Relaxed structures from a DFT study of the I2 stacking fault on (0001) in a random wurtzite Ga0.75In0.25N alloy

They can include metastable forms and reference structures, such as a clean host or a free molecule. Learned potentials proposed many of the starting structures, and made any amorphous part.

The alloy (54 Ga, 18 In and 72 N atoms), relaxed in r2SCAN:
144
Lattice="9.8198 -5.6694 0 0 11.3389 0 -1.6366 -0.9449 15.9675" pbc="T T T"
Ga 4.922 2.736 0.314
In 1.595 2.782 0.332
Ga 8.255 2.826 0.271
Ga -0.014 5.685 0.28
In 3.231 5.657 0.313
In 6.592 5.655 0.27
Ga 8.161 -2.781 0.361
Ga 4.859 -2.737 0.385
Ga -0.017 -0.014 0.363
Ga 3.265 0 0.408
Ga 6.549 0.026 0.356
Ga 1.619 8.518 0.39
N 8.341 2.923 2.212
N 8.214 -2.798 2.347
N 4.848 -2.681 2.338
N 0.019 0.028 2.344
N 6.437 -0.001 2.319
N 4.784 2.764 2.285
N 0.155 5.589 2.251
N 3.2 0.021 2.368
N 3.172 5.56 2.446
N 6.682 5.742 2.376
N 1.65 8.477 2.374
N 1.624 2.783 2.469
Ga 6.533 -1.867 2.916
Ga 8.248 -4.697 3.005
Ga 3.217 -1.828 3.001
Ga 4.809 0.927 2.974
In 8.25 0.938 2.959
In 6.552 3.742 3.038
Ga 0.044 3.779 2.986
Ga 1.651 6.601 3.047
In 4.901 6.647 3.027
Ga 0.055 9.493 2.98
Ga 1.61 0.935 3.054
Ga 3.227 3.715 3.052
N 6.552 -1.901 4.831
N 4.738 1.016 4.931
N 0.143 3.855 4.929
N 8.195 -4.869 4.959
N 3.134 -1.78 4.961
N 1.577 0.968 5.032
N 3.273 3.755 5.022
N 0.011 9.476 4.96
N 8.346 1.026 5.093
N 4.932 6.453 5.133
N 1.708 6.646 5.057
N 6.549 3.713 5.195
In 6.513 0.055 5.624
Ga 0.088 5.662 5.636
Ga 1.606 8.559 5.636
In 4.856 -2.832 5.684
In 8.242 -2.849 5.671
Ga -0.004 -0.019 5.656
Ga 3.189 0.051 5.668
Ga 1.652 2.843 5.653
Ga 4.854 2.815 5.674
Ga 8.268 2.873 5.679
Ga 3.309 5.592 5.694
Ga 6.586 5.629 5.701
N -0.023 0.055 7.634
N 4.803 2.714 7.616
N 1.614 2.819 7.638
N 8.339 2.901 7.606
N 0.016 5.477 7.554
N 6.603 5.825 7.644
N 1.65 8.668 7.619
N 6.404 -0.093 7.742
N 3.234 0.018 7.67
N 3.451 5.542 7.671
N 4.909 -2.832 7.814
N 8.177 -2.816 7.815
In 1.677 6.603 8.229
Ga 3.294 -1.848 8.305
Ga 4.868 0.913 8.333
In 8.198 0.902 8.341
Ga 1.593 0.962 8.274
Ga 3.26 3.676 8.307
In 6.527 3.792 8.297
Ga 4.974 6.622 8.337
Ga 0.016 9.552 8.308
Ga 8.202 -4.685 8.358
Ga 6.538 -1.906 8.411
Ga 0.016 3.728 8.363
N 3.394 -1.944 10.244
N 1.484 0.996 10.235
N 8.162 -4.687 10.325
N 5.073 1.009 10.283
N 3.27 3.562 10.272
N -0.017 3.773 10.346
N 1.498 6.494 10.333
N 5.042 6.649 10.313
N -0.159 9.561 10.283
N 6.603 -1.843 10.36
N 6.525 3.792 10.439
N 8.194 0.947 10.475
Ga 5.005 -2.814 10.924
In 3.281 0.071 10.944
In 1.587 8.504 10.944
Ga 8.177 -2.83 10.981
Ga 6.575 0.011 11.032
Ga -0.066 0.068 10.962
Ga 1.585 2.809 10.963
Ga 4.937 2.807 11.003
Ga 8.14 2.834 11.001
Ga -0.047 5.622 11.043
In 3.29 5.586 10.98
Ga 6.605 5.669 10.981
N 5.055 -2.741 12.866
N 0.013 0.147 12.938
N 8.091 2.735 12.94
N 1.597 2.84 12.946
N 6.675 5.584 12.93
N 8.167 -2.834 12.962
N 6.538 0.012 13.018
N 4.907 2.842 12.982
N -0.031 5.644 13.007
N 1.641 8.371 13.049
N 3.288 0.192 13.063
N 3.155 5.555 13.123
Ga 8.171 -4.702 13.612
Ga 6.593 -1.853 13.636
Ga 8.178 0.915 13.635
Ga 1.631 1.005 13.635
Ga 3.238 3.681 13.621
Ga 6.563 3.737 13.578
Ga -0.035 3.766 13.568
In 4.935 6.623 13.633
In 3.314 -1.84 13.687
Ga 4.95 0.994 13.682
Ga 1.582 6.56 13.69
In -0.052 9.474 13.697
N 6.693 3.695 15.535
N -0.148 3.801 15.494
N 8.006 -4.807 15.586
N 6.527 -1.86 15.646
N 1.713 0.848 15.592
N 3.263 3.588 15.564
N -1.596 6.609 15.623
N 4.967 0.943 15.668
N 1.62 6.76 15.654
N 4.859 -4.542 15.762
N -0.005 -1.871 15.834
N 3.268 -1.827 15.811

The alloy (54 Ga, 18 In and 72 N atoms), relaxed in r2SCAN:
144
Lattice="9.8198 -5.6694 0 0 11.3389 0 0 1.8898 15.9619" pbc="T T T"
In 8.271 -2.8 0.269
Ga 9.798 0.039 0.318
Ga 6.556 0.12 0.339
Ga 1.649 2.797 0.332
Ga 4.915 2.793 0.332
Ga 8.168 2.856 0.312
In 3.246 5.587 0.337
Ga 6.557 5.569 0.339
Ga 1.604 8.501 0.346
Ga 0.034 11.342 0.315
Ga 3.261 0.044 0.432
In 4.836 8.491 0.381
N 6.521 0.171 2.299
N 1.67 2.847 2.321
N 4.84 2.829 2.31
N 8.058 2.828 2.281
N 6.408 5.589 2.305
N 0.03 5.696 2.315
N 1.774 8.417 2.303
N 0.122 11.442 2.251
N 8.325 -2.734 2.374
N 3.284 -0.008 2.405
N 3.262 5.605 2.474
N 4.794 8.4 2.504
Ga 8.188 0.971 2.906
In 6.535 -1.837 3.017
Ga 1.68 0.989 2.995
Ga 4.873 1.001 2.989
Ga 6.438 3.748 2.958
Ga 0.082 3.807 2.996
Ga 3.259 3.751 3.036
Ga 1.677 6.598 2.989
In 8.158 6.606 3.045
In 0.037 9.446 2.961
Ga 4.856 6.546 3.071
Ga 3.272 9.443 3.076
N 8.197 0.938 4.823
N 6.373 3.844 4.92
N 1.778 6.681 4.932
N 1.647 0.973 4.971
N 4.782 1.051 4.954
N 0.021 3.635 4.953
N 3.222 3.794 5.02
N 4.908 6.588 5.036
N 6.57 -2.045 5.128
N 0.154 9.53 5.096
N 3.338 9.484 5.079
N 8.18 6.555 5.2
Ga 3.247 0.06 5.639
In 8.145 2.888 5.632
Ga 1.716 8.493 5.635
Ga 8.225 -2.87 5.698
In 6.502 0.006 5.687
Ga 1.638 2.816 5.658
Ga 4.83 2.88 5.666
Ga 6.489 5.645 5.673
In 0.058 5.652 5.675
Ga 3.288 5.67 5.651
Ga 4.948 8.43 5.695
Ga 0.08 11.379 5.678
N 8.243 -2.676 7.642
N 3.29 0.167 7.624
N 1.617 2.891 7.636
N 6.441 5.547 7.614
N 3.249 5.653 7.632
N 1.645 8.309 7.554
N 0.154 11.406 7.604
N 4.872 2.851 7.667
N 5.089 8.379 7.676
N 6.547 0.003 7.817
N 9.811 0.02 7.818
N 8.039 2.742 7.75
In 3.306 9.436 8.224
Ga 6.615 -1.882 8.339
Ga 1.65 1.047 8.307
Ga 4.933 0.989 8.31
Ga 6.5 3.75 8.335
Ga 3.234 3.8 8.272
Ga 4.894 6.506 8.302
In 8.163 6.629 8.295
In 0.014 9.412 8.343
Ga 8.174 0.929 8.419
Ga 0.021 3.82 8.359
Ga 1.654 6.56 8.362
N 3.128 3.843 10.228
N 6.689 -1.859 10.319
N 9.808 -1.851 10.325
N 5.036 0.895 10.252
N 1.473 1.052 10.283
N 6.698 3.853 10.283
N 4.903 6.392 10.267
N 1.621 6.604 10.345
N 3.115 9.323 10.331
N 8.238 0.993 10.369
N 8.162 6.63 10.438
N 0.005 9.463 10.478
In 3.224 -0.003 10.933
Ga 6.642 0.014 10.933
Ga 1.589 2.901 10.943
In 4.919 8.418 10.947
Ga 8.259 -2.839 10.988
In 4.909 2.913 10.953
Ga 8.203 2.859 11.019
Ga -0.001 5.676 10.982
Ga 3.222 5.65 10.982
Ga 6.573 5.654 11.004
Ga 9.767 5.676 11.022
Ga 1.567 8.445 11.046
N 8.362 -2.922 12.941
N 6.69 0.064 12.885
N 1.699 2.97 12.899
N 3.287 -0.151 13.037
N 9.805 0.004 12.961
N 8.15 2.872 12.989
N 9.709 5.584 12.977
N 3.236 5.69 12.98
N 6.545 5.701 12.979
N 1.552 8.449 13.012
N 4.907 3.04 13.076
N 4.772 8.383 13.077
In 6.574 -1.947 13.596
Ga 8.224 1.015 13.594
Ga 0.068 3.799 13.578
Ga 4.891 6.539 13.64
Ga 1.588 6.583 13.625
Ga 8.183 6.592 13.637
Ga 3.181 9.357 13.628
In 1.606 0.97 13.675
In 4.951 0.999 13.674
Ga 9.78 3.757 13.652
Ga 3.26 3.859 13.674
Ga 6.57 3.853 13.665
N 0.157 3.687 15.53
N 8.151 1.123 15.568
N 6.558 3.839 15.628
N 1.471 6.511 15.59
N 5.006 6.491 15.592
N 8.223 6.612 15.64
N 3.103 9.459 15.551
N 3.273 3.787 15.663
N 9.796 3.808 15.653
N 6.55 9.295 15.72
N 1.668 0.943 15.81
N 4.919 1.104 15.802

The alloy (54 Ga, 18 In and 72 N atoms), relaxed in r2SCAN:
144
Lattice="9.8198 -5.6694 0 0 11.3389 0 1.6366 -0.9449 15.9666" pbc="T T T"
In 9.841 -5.63 0.275
Ga 8.171 -2.709 0.32
Ga 9.801 0.018 0.293
In 4.883 2.745 0.337
Ga 8.212 2.768 0.302
Ga 1.598 2.873 0.331
In 6.487 5.646 0.33
Ga 3.249 5.657 0.307
Ga 1.696 8.473 0.322
Ga 3.282 -0.019 0.416
Ga 6.58 -0.013 0.368
Ga 4.882 8.515 0.434
N 8.146 -2.66 2.283
N 6.496 0.017 2.338
N 9.692 -0.007 2.266
N 8.062 2.783 2.276
N 1.655 2.864 2.323
N 3.418 5.577 2.272
N 1.783 8.574 2.26
N 9.939 -5.565 2.381
N 3.306 0.025 2.383
N 4.916 8.477 2.406
N 4.904 2.772 2.473
N 6.438 5.562 2.46
Ga 9.811 -1.86 2.901
In 8.157 -4.663 3.021
Ga 3.321 -1.853 3.008
Ga 6.503 -1.827 2.981
Ga 8.091 0.938 2.955
Ga 1.702 0.976 3.008
Ga 3.315 3.762 2.979
In 9.822 3.767 3.04
In 1.68 6.585 2.964
Ga 4.904 0.926 3.059
Ga 6.502 3.718 3.057
Ga 4.914 6.596 3.061
N 9.828 -1.893 4.818
N 6.416 -1.781 4.947
N 8.017 1.02 4.918
N 3.416 3.847 4.924
N 3.285 -1.864 4.981
N 1.652 0.802 4.962
N 4.862 0.963 5.035
N 6.549 3.755 5.026
N 8.204 6.462 5.129
N 4.979 6.643 5.067
N 1.793 6.69 5.097
N 9.823 3.719 5.198
Ga 4.886 -2.779 5.636
In 9.782 0.055 5.634
Ga 3.357 5.656 5.631
In 8.136 -2.826 5.686
Ga 3.273 -0.018 5.661
Ga 6.472 0.049 5.664
In 1.693 2.823 5.67
Ga 4.927 2.839 5.651
Ga 8.131 2.816 5.674
Ga 6.585 5.594 5.695
Ga 9.859 5.634 5.699
Ga 1.718 8.54 5.683
N 3.286 5.474 7.548
N 9.878 -5.513 7.643
N 4.928 -2.669 7.62
N 3.251 0.056 7.641
N 8.078 2.712 7.618
N 4.886 2.818 7.634
N 1.789 8.57 7.612
N 6.51 0.017 7.666
N 6.727 5.543 7.673
N 8.184 -2.83 7.813
N 9.676 -0.091 7.751
N 1.63 2.856 7.813
In 4.946 6.601 8.219
Ga 8.253 -4.714 8.337
Ga 3.29 -1.789 8.309
Ga 6.57 -1.844 8.308
Ga 8.135 0.912 8.34
Ga 4.87 0.962 8.273
Ga 6.53 3.673 8.302
In 9.799 3.796 8.302
In 1.656 6.571 8.343
Ga 9.812 -1.906 8.415
Ga 1.653 0.988 8.359
Ga 3.291 3.729 8.359
N 6.672 -1.94 10.247
N 4.759 0.998 10.234
N 8.327 -4.686 10.312
N 3.117 -1.785 10.289
N 1.613 0.993 10.328
N 8.331 1.004 10.291
N 6.533 3.56 10.266
N 3.259 3.779 10.339
N 4.761 6.486 10.322
N 9.879 -1.843 10.36
N 9.79 3.795 10.45
N 1.653 6.616 10.478
Ga 8.281 -2.812 10.928
Ga 3.203 0.07 10.944
In 6.567 5.592 10.947
In 4.873 8.489 10.938
Ga 9.885 -5.665 11
Ga 9.85 0.014 11.019
In 6.54 0.067 10.973
Ga 4.848 2.811 10.968
Ga 8.194 2.808 10.999
Ga 1.643 2.857 10.984
Ga 1.585 8.501 11.004
Ga 3.226 5.616 11.062
N 8.332 -2.744 12.868
N 3.266 0.147 12.907
N 1.525 8.406 12.949
N 9.971 -5.749 12.964
N 9.814 0.02 12.989
N 4.851 2.839 12.952
N 8.142 2.833 12.975
N 1.646 2.881 12.963
N 3.242 5.637 13.038
N 4.944 8.329 13.043
N 6.519 0.177 13.107
N 6.446 5.566 13.071
In 8.212 -4.725 13.636
In 3.25 -1.877 13.616
Ga 9.87 -1.835 13.611
Ga 1.65 1.026 13.601
Ga 8.219 0.974 13.649
Ga 6.481 3.712 13.598
Ga 9.795 3.72 13.576
Ga 1.623 6.588 13.645
In 6.59 -1.867 13.721
Ga 4.846 1.005 13.651
Ga 3.259 3.776 13.653
Ga 4.88 6.521 13.703
N 9.81 3.628 15.531
N 6.387 3.767 15.524
N 11.412 -4.541 15.572
N 9.82 -1.832 15.596
N 4.725 0.849 15.615
N 8.299 0.851 15.597
N 3.249 3.796 15.65
N 1.685 6.613 15.643
N 3.415 -1.972 15.727
N 4.941 6.585 15.68
N 8.179 -4.564 15.769
N 6.564 -1.882 15.856

The alloy (54 Ga, 18 In and 72 N atoms), relaxed in r2SCAN:
144
Lattice="9.8198 -5.6694 0 0 11.3389 0 0 -1.8898 15.9632" pbc="T T T"
In 8.294 -4.754 0.285
Ga 8.144 0.91 0.276
Ga 6.552 3.682 0.272
Ga 0 3.792 0.259
In 3.243 3.77 0.346
Ga 1.582 6.67 0.315
In 4.849 6.653 0.33
Ga 0.005 9.397 0.345
Ga 3.238 -1.853 0.404
Ga 6.569 -1.829 0.412
Ga 1.672 0.943 0.372
Ga 4.905 0.933 0.365
N 8.038 0.83 2.228
N 0.033 3.631 2.224
N 6.395 3.686 2.214
N 4.848 0.964 2.341
N 1.753 6.705 2.289
N 0.104 9.476 2.303
N 8.338 -4.718 2.412
N 6.545 -1.898 2.376
N 3.279 -1.832 2.37
N 1.673 0.959 2.353
N 3.254 3.833 2.487
N 4.794 6.728 2.475
Ga 8.209 -2.848 2.925
In 0.029 5.637 2.943
Ga 4.876 -2.751 3.024
Ga 0.088 -0.025 3
Ga 3.263 0.023 3.014
Ga 6.446 -0.012 2.962
Ga 1.654 2.815 2.985
Ga 4.85 2.815 3.017
In 8.166 2.805 3.014
In 6.543 5.653 2.999
Ga 1.695 8.543 2.987
Ga 3.268 5.718 3.09
N 8.197 -2.836 4.839
N 6.374 0.083 4.922
N 1.758 2.892 4.929
N 4.783 -2.709 4.983
N 0.017 -0.173 4.953
N 3.22 0.041 5.004
N 4.903 2.829 4.997
N 1.655 8.525 4.966
N 6.573 5.49 5.115
N 0.151 5.743 5.082
N 3.336 5.707 5.091
N 8.183 2.77 5.177
In 8.138 -0.886 5.632
Ga 3.287 1.907 5.645
Ga 1.712 4.709 5.632
In 6.499 -3.791 5.671
Ga 1.646 -0.966 5.651
Ga 4.827 -0.877 5.667
In 0.051 1.85 5.674
Ga 6.483 1.882 5.661
Ga 4.944 4.653 5.701
Ga 8.224 4.671 5.705
Ga 0.082 7.594 5.667
Ga 3.251 7.623 5.652
N 1.619 -0.887 7.632
N 6.438 1.776 7.608
N 3.253 1.881 7.628
N 1.644 4.53 7.552
N 8.242 4.879 7.645
N 0.15 7.626 7.596
N 3.287 7.726 7.628
N 8.036 -1.036 7.747
N 4.87 -0.92 7.667
N 5.088 4.601 7.677
N 6.548 -3.783 7.805
N 9.814 -3.765 7.816
In 3.305 5.657 8.224
Ga 4.935 -2.79 8.295
Ga 3.234 0.026 8.269
Ga 6.5 -0.026 8.331
Ga 4.894 2.734 8.307
In 8.163 2.847 8.302
In 0.011 5.63 8.339
Ga 6.616 5.676 8.343
Ga 1.648 8.606 8.301
Ga 8.175 -2.852 8.407
Ga 0.019 0.038 8.361
Ga 1.654 2.782 8.359
N 5.035 -2.89 10.232
N 3.127 0.065 10.226
N 9.803 -5.628 10.329
N 6.701 0.066 10.28
N 4.902 2.623 10.274
N 1.626 2.833 10.343
N 3.123 5.552 10.33
N 6.692 5.699 10.322
N 1.471 8.611 10.275
N 8.244 -2.788 10.355
N 8.16 2.851 10.447
N 0.003 5.676 10.474
Ga 6.644 -3.757 10.914
Ga 1.584 -0.879 10.934
In 4.909 -0.88 10.94
In 3.226 7.564 10.933
Ga 8.205 -0.934 11.024
Ga 0.006 1.905 10.978
Ga 3.221 1.872 10.981
Ga 6.567 1.864 10.998
Ga 9.77 1.889 11.011
Ga 1.577 4.679 11.042
In 4.921 4.651 10.967
Ga 8.259 4.721 11.006
N 6.691 -3.691 12.849
N 1.686 -0.809 12.886
N 8.155 -0.94 13.006
N 9.71 1.787 12.958
N 0.013 1.916 12.958
N 3.237 1.909 12.982
N 6.529 1.889 12.967
N 8.364 4.632 12.978
N 1.574 4.705 13.006
N 3.276 7.432 13.037
N 4.901 -0.78 13.059
N 4.782 4.638 13.108
Ga 8.229 -2.811 13.616
Ga 0.086 0.051 13.584
Ga 3.262 0.052 13.644
Ga 4.894 2.773 13.62
Ga 8.172 2.762 13.609
Ga 1.611 2.855 13.621
In 6.591 5.67 13.603
In 4.956 -2.811 13.706
Ga 6.554 0.03 13.656
Ga 9.775 -0.033 13.65
Ga 3.182 5.622 13.665
In 1.582 8.537 13.672
N 0.195 0.079 15.537
N 5.025 2.759 15.549
N 8.177 -2.844 15.607
N 3.283 -0.143 15.605
N 6.525 -0.065 15.618
N 9.766 -0.013 15.649
N 8.194 2.659 15.585
N 1.529 2.945 15.587
N 3.102 5.782 15.611
N 6.583 -5.513 15.717
N 4.907 -2.843 15.838
N 1.602 8.522 15.802

The alloy (54 Ga, 18 In and 72 N atoms), relaxed in r2SCAN:
144
Lattice="9.8198 -5.6694 0 0 11.3389 0 1.6366 0.9449 15.963" pbc="T T T"
Ga 9.834 -1.857 0.257
Ga 8.17 0.935 0.312
Ga 6.565 3.715 0.33
Ga 9.776 3.696 0.321
In 3.243 3.755 0.346
Ga 1.572 6.617 0.28
In 8.24 6.573 0.277
Ga 6.551 -1.786 0.402
Ga 1.68 0.943 0.35
Ga 4.92 0.958 0.361
In 4.877 6.652 0.357
Ga 3.268 9.49 0.389
N 9.95 -1.875 2.222
N 1.668 6.46 2.239
N 8.16 0.923 2.296
N 1.759 1.008 2.304
N 4.918 1.029 2.337
N 9.673 3.648 2.264
N 6.484 3.775 2.317
N 3.404 9.538 2.346
N 6.46 -1.765 2.361
N 8.054 6.501 2.387
N 3.298 3.793 2.49
N 4.897 6.657 2.504
Ga 9.825 -0.025 2.864
Ga 8.076 2.798 2.948
In 8.191 -2.823 2.987
Ga 3.344 0.056 2.985
Ga 6.508 0.079 2.982
Ga 1.676 2.834 2.994
Ga 4.904 2.854 3.043
Ga 6.481 5.623 3.047
Ga 3.292 5.664 3.022
In 1.678 8.462 2.962
In 9.852 5.621 3.053
Ga 4.943 8.556 3.068
N 9.815 -0.022 4.787
N 6.413 0.12 4.948
N 1.616 2.671 4.947
N 8.004 2.899 4.912
N 3.287 0.029 4.965
N 4.856 2.869 5.026
N 6.528 5.643 5.022
N 3.392 5.736 4.96
N 8.207 -3.002 5.106
N 4.991 8.548 5.074
N 1.789 8.573 5.101
N 9.826 5.596 5.208
Ga 4.887 -0.878 5.642
Ga 3.263 1.877 5.645
In 9.774 1.929 5.613
Ga 3.363 7.553 5.64
Ga 9.845 -3.834 5.713
In 8.124 -0.952 5.669
Ga 6.459 1.945 5.667
In 1.672 4.693 5.669
Ga 4.914 4.736 5.668
Ga 8.119 4.701 5.661
Ga 6.585 7.483 5.695
Ga 1.724 10.424 5.682
N 4.925 -0.774 7.62
N 3.248 1.95 7.628
N 8.075 4.604 7.608
N 4.887 4.712 7.643
N 3.291 7.371 7.559
N 1.793 10.459 7.608
N 9.873 -3.625 7.651
N 9.673 1.793 7.732
N 6.506 1.909 7.666
N 6.728 7.436 7.672
N 8.182 -0.946 7.804
N 1.627 4.742 7.812
In 4.951 8.498 8.227
Ga 8.25 -2.827 8.345
Ga 6.57 0.044 8.3
Ga 3.288 0.105 8.303
Ga 8.139 2.803 8.324
Ga 4.867 2.856 8.271
Ga 6.533 5.568 8.304
In 9.799 5.679 8.3
In 1.646 8.46 8.335
Ga 9.809 -0.017 8.405
Ga 1.652 2.875 8.361
Ga 3.289 5.62 8.36
N 6.668 -0.056 10.238
N 4.763 2.894 10.23
N 8.325 -2.803 10.325
N 3.112 0.109 10.277
N 1.62 2.876 10.329
N 8.342 2.901 10.272
N 6.542 5.459 10.269
N 3.262 5.666 10.344
N 4.765 8.389 10.332
N 9.881 0.048 10.351
N 9.797 5.687 10.446
N 1.64 8.51 10.471
In 4.86 -0.941 10.946
Ga 8.282 -0.92 10.914
Ga 3.218 1.954 10.944
In 6.553 1.959 10.939
Ga 9.894 -3.781 11.005
Ga 9.841 1.902 11.024
Ga 1.639 4.739 10.979
Ga 4.862 4.705 10.973
Ga 8.204 4.698 10.994
Ga 3.217 7.515 11.037
In 6.558 7.482 10.974
Ga 1.589 10.394 11.006
N 8.334 -0.846 12.848
N 3.317 2.021 12.901
N 9.995 -3.867 12.977
N 9.788 1.899 13.004
N 1.643 4.747 12.958
N 4.886 4.742 12.97
N 8.164 4.725 12.961
N 3.218 7.538 12.998
N 1.528 10.292 12.952
N 4.908 -1.076 13.054
N 6.552 2.07 13.057
N 6.42 7.469 13.117
In 8.222 -2.822 13.597
Ga 9.868 0.035 13.626
Ga 1.712 2.885 13.599
Ga 4.905 2.889 13.633
Ga 6.537 5.604 13.633
Ga 9.802 5.598 13.594
Ga 3.256 5.678 13.592
Ga 1.596 8.466 13.632
In 3.212 0.025 13.695
In 6.594 0.037 13.684
Ga 8.201 2.878 13.676
Ga 4.822 8.449 13.681
N 3.183 5.748 15.537
N 9.819 0.016 15.627
N 4.926 2.689 15.585
N 11.414 2.803 15.614
N 1.804 2.908 15.568
N 9.816 5.495 15.554
N 6.668 5.591 15.571
N 4.745 8.598 15.64
N 8.204 -2.635 15.706
N 8.184 2.8 15.652
N 6.541 0.027 15.806
N 3.222 11.332 15.841

The alloy (54 Ga, 18 In and 72 N atoms), relaxed in r2SCAN:
144
Lattice="9.8198 -5.6694 0 0 11.3389 0 -1.6366 0.9449 15.9617" pbc="T T T"
In 8.282 -4.744 0.31
Ga 8.189 0.909 0.274
Ga 6.553 3.675 0.283
Ga -0.002 3.824 0.307
In 3.224 3.752 0.343
In 4.842 6.604 0.269
Ga 1.556 6.671 0.341
Ga 0.012 9.423 0.347
Ga 3.212 -1.846 0.39
Ga 6.606 -1.833 0.372
Ga 4.917 0.921 0.361
Ga 1.662 0.962 0.371
N 8.215 0.798 2.232
N 6.402 3.666 2.236
N 6.7 -1.858 2.313
N 3.161 -1.784 2.348
N 4.889 0.947 2.338
N 1.645 1.017 2.343
N 0.029 3.781 2.308
N 1.61 6.654 2.331
N 0.112 9.531 2.313
N 8.319 -4.691 2.437
N 4.745 6.516 2.386
N 3.195 3.783 2.478
Ga 6.563 -0.003 2.899
Ga 0.029 5.646 2.932
In 4.913 -2.807 2.989
Ga 8.257 -2.828 2.997
Ga 0.086 0.028 3.021
Ga 3.236 0.068 2.981
Ga 1.594 2.846 3.042
Ga 4.815 2.814 2.989
In 8.213 2.796 2.958
Ga 1.65 8.532 3.022
In 6.54 5.631 3.064
Ga 3.172 5.656 3.055
N 6.556 0.001 4.816
N 3.146 0.113 4.949
N 4.744 2.908 4.945
N 0.138 5.729 4.888
N 8.19 -2.981 4.956
N 0.03 0.014 4.991
N 1.564 2.865 5.024
N 3.244 5.664 5.027
N 1.718 8.533 5.039
N 8.34 2.907 5.094
N 4.939 8.346 5.109
N 6.548 5.603 5.22
Ga 1.625 -0.895 5.644
In 6.51 1.944 5.64
Ga 0.094 7.543 5.609
In 8.241 -0.96 5.662
In 4.865 -0.943 5.675
Ga -0.008 1.867 5.661
Ga 3.183 1.945 5.66
Ga 1.64 4.736 5.657
Ga 4.837 4.715 5.671
Ga 8.271 4.756 5.684
Ga 3.315 7.494 5.697
Ga 6.583 7.518 5.707
N 0.018 7.362 7.533
N 6.602 -3.621 7.648
N 1.656 -0.785 7.622
N -0.024 1.945 7.639
N 4.795 4.609 7.617
N 1.611 4.711 7.636
N 8.338 4.788 7.61
N 3.23 1.907 7.662
N 3.454 7.44 7.675
N 4.912 -0.944 7.809
N 8.178 -0.924 7.808
N 6.402 1.798 7.752
In 1.671 8.489 8.227
Ga 4.978 -2.826 8.347
Ga 3.298 0.042 8.299
Ga 0.016 0.099 8.305
Ga 4.861 2.805 8.329
In 8.203 2.789 8.335
Ga 1.595 2.856 8.27
Ga 3.254 5.57 8.309
In 6.525 5.682 8.295
Ga 8.2 -2.792 8.358
Ga 6.539 -0.017 8.409
Ga 0.017 5.619 8.357
N 3.397 -0.056 10.236
N 1.493 2.897 10.229
N 5.053 -2.805 10.328
N 8.166 -2.79 10.326
N -0.161 0.108 10.279
N 5.064 2.899 10.278
N 3.265 5.458 10.277
N -0.011 5.669 10.339
N 1.487 8.385 10.332
N 6.608 0.046 10.356
N 6.523 5.688 10.442
N 8.189 2.842 10.47
Ga 5.007 -0.922 10.916
Ga -0.055 1.959 10.936
In 3.276 1.954 10.947
In 1.591 10.396 10.939
Ga 6.625 -3.782 11.005
Ga 8.191 -0.93 10.977
Ga 6.57 1.903 11.021
Ga 1.581 4.705 10.978
Ga 4.934 4.698 10.994
Ga 8.132 4.725 11.005
Ga -0.06 7.513 11.043
In 3.282 7.484 10.976
N 5.057 -0.854 12.851
N 0.043 2.035 12.889
N 6.734 -3.87 12.979
N 8.2 -0.918 12.953
N 6.524 1.899 13.001
N 8.07 4.627 12.951
N 1.594 4.74 12.978
N 4.899 4.719 12.964
N -0.064 7.539 13.005
N 1.638 10.263 13.045
N 3.271 2.054 13.067
N 3.139 7.465 13.122
In 4.957 -2.837 13.592
Ga 8.265 -2.771 13.6
Ga 6.603 0.029 13.605
Ga 8.143 2.811 13.645
Ga 1.627 2.884 13.644
Ga 3.256 5.587 13.607
Ga 6.535 5.601 13.614
Ga -0.029 5.69 13.626
In -0.059 0.04 13.658
In 3.32 0.02 13.711
Ga 4.928 2.861 13.664
Ga 1.534 8.455 13.675
N 3.381 5.541 15.53
N 6.561 0 15.583
N 1.652 2.677 15.6
N 4.912 2.757 15.634
N 8.14 2.848 15.635
N -1.455 2.943 15.564
N 6.552 5.505 15.594
N -0.112 5.787 15.592
N 1.448 8.61 15.629
N 4.935 -2.69 15.705
N -0.043 0.042 15.783
N 3.276 -0.026 15.848
